Relaxed point defects in InSbO4 (P21/c)

Each is one defect in a periodic cell, named by the atoms that it adds and removes. Nearby atoms may have rearranged, and its site needn't be the most stable one. Unless it was free, the lattice is the bulk crystal's, which may come from another functional.

In in place of one Sb atom (In13O48Sb11, charge -2), loosely relaxed in r2SCAN+rVV10:
72
Lattice="0 9.5718 0 7.777 4.7859 -5.2967 -9.4312 0 -5.2998" pbc="T T T"
In -1.636 4.804 -10.572
O 1.335 10.914 -8.887
O -1.553 5.635 -8.701
O -1.428 10.394 -8.65
In -2.662 7.17 -7.965
In 0.193 4.785 -7.948
Sb 0.193 9.572 -7.948
In -2.656 11.977 -7.924
In 3.047 11.974 -7.93
O -3.94 3.967 -7.271
O -3.917 8.726 -7.256
O 1.815 8.751 -7.246
O 1.946 13.518 -7.199
O -6.659 8.179 -7.077
O -6.689 3.449 -7.026
O -0.95 8.232 -7.007
O -1.054 3.397 -6.927
O -5.4 10.618 -6.268
O -5.41 5.834 -6.245
O 6.05 5.832 -6.232
O 0.318 10.606 -6.229
O 6.058 10.591 -6.209
O 0.356 5.882 -6.093
O -8.141 6.255 -6.065
O -8.165 1.599 -6.013
O -2.451 6.393 -5.976
O 3.282 6.379 -5.993
O -2.475 11.071 -5.965
O 3.331 11.1 -5.985
Sb -6.532 2.406 -5.305
In -3.663 4.812 -5.322
In 2.023 4.77 -5.324
Sb -6.585 7.175 -5.316
Sb -0.805 7.183 -5.283
Sb 4.897 7.187 -5.313
In -3.729 9.545 -5.276
In 2.034 9.586 -5.294
Sb -0.859 11.951 -5.293
Sb 4.922 11.958 -5.283
O 0.776 3.189 -4.589
O -4.914 3.285 -4.634
O -4.936 7.962 -4.625
O 6.488 8.047 -4.61
O 6.537 12.766 -4.601
O 0.75 8.105 -4.534
O -7.743 8.48 -4.51
O 3.769 3.741 -4.364
O -7.707 3.754 -4.371
O -1.981 8.523 -4.354
O 3.76 8.554 -4.387
O -1.99 3.74 -4.331
O -6.338 1.389 -3.672
O 4.984 6.176 -3.586
O -0.699 10.909 -3.574
O 5.058 10.917 -3.57
O -0.73 6.177 -3.524
O 2.252 5.598 -3.369
O -3.447 0.822 -3.33
O -3.472 5.634 -3.343
O 2.295 10.418 -3.345
In -4.738 2.377 -2.674
In 1.021 2.394 -2.651
Sb 3.879 4.802 -2.659
Sb 3.905 9.562 -2.661
Sb -1.864 4.796 -2.639
In 1.02 7.179 -2.65
Sb -1.837 9.557 -2.64
O -0.254 3.94 -1.954
O -0.212 8.759 -1.929
O -3.018 3.441 -1.73
O -2.943 8.182 -1.714
In 0.007 4.773 -0.005

In in place of one Sb atom (In13O48Sb11, charge -1, atomic moments summing to 0.8 μB), relaxed in r2SCAN+rVV10:
72
Lattice="0 9.5718 0 7.777 4.7859 -5.2967 -9.4312 0 -5.2998" pbc="T T T"
O 1.332 10.926 -8.881
O -1.562 5.649 -8.713
O -1.429 10.388 -8.649
In 0.195 4.783 -7.947
In -2.687 7.215 -7.949
Sb 0.193 9.573 -7.948
In -2.663 11.956 -7.926
O -3.926 3.965 -7.275
O -3.933 8.744 -7.24
O 1.815 8.757 -7.247
O 1.953 13.499 -7.184
O -6.668 8.191 -7.063
O -6.692 3.449 -7.024
O -0.946 8.22 -7.015
O -1.036 3.394 -6.943
O -5.409 10.627 -6.263
O -5.399 5.839 -6.237
O 6.049 5.826 -6.233
O 0.318 10.607 -6.231
O 6.062 10.599 -6.217
O 0.365 5.877 -6.105
O -8.144 6.265 -6.056
O -8.174 1.595 -5.996
O -2.438 6.374 -5.998
O 3.283 6.373 -5.998
O -2.473 11.077 -5.967
O 3.324 11.103 -5.988
Sb -6.534 2.414 -5.306
In -3.653 4.795 -5.328
In 2.026 4.793 -5.287
Sb -6.584 7.176 -5.315
Sb -0.806 7.182 -5.284
Sb 4.9 7.186 -5.311
In -3.738 9.563 -5.271
In 2.035 9.583 -5.293
Sb -0.856 11.944 -5.293
Sb 4.919 11.96 -5.285
O 0.783 3.192 -4.603
O -4.917 3.28 -4.631
O -4.951 7.983 -4.603
O 6.495 8.042 -4.608
O 6.536 12.771 -4.597
O 0.753 8.094 -4.543
O -7.753 8.483 -4.496
O 3.77 3.747 -4.363
O -7.706 3.753 -4.369
O -1.992 8.519 -4.362
O 3.757 8.546 -4.379
O -1.982 3.733 -4.336
O -6.356 1.392 -3.656
O 5.004 6.171 -3.581
O -0.698 10.909 -3.576
O 5.05 10.917 -3.574
O -0.721 6.166 -3.537
O -3.457 5.617 -3.359
O 2.267 5.611 -3.35
O -3.463 0.823 -3.325
O 2.283 10.418 -3.345
In -4.729 2.4 -2.672
In 1.021 2.394 -2.65
Sb 3.888 4.8 -2.651
In 1.021 7.179 -2.65
Sb 3.892 9.569 -2.659
Sb -1.851 4.79 -2.641
In -4.705 7.146 -2.648
Sb -1.846 9.559 -2.649
O -0.243 3.94 -1.954
O -0.227 8.746 -1.95
O -3.01 3.443 -1.725
O -2.962 8.189 -1.718
In 0.007 4.776 -0.006
In 0.016 9.563 -0.014
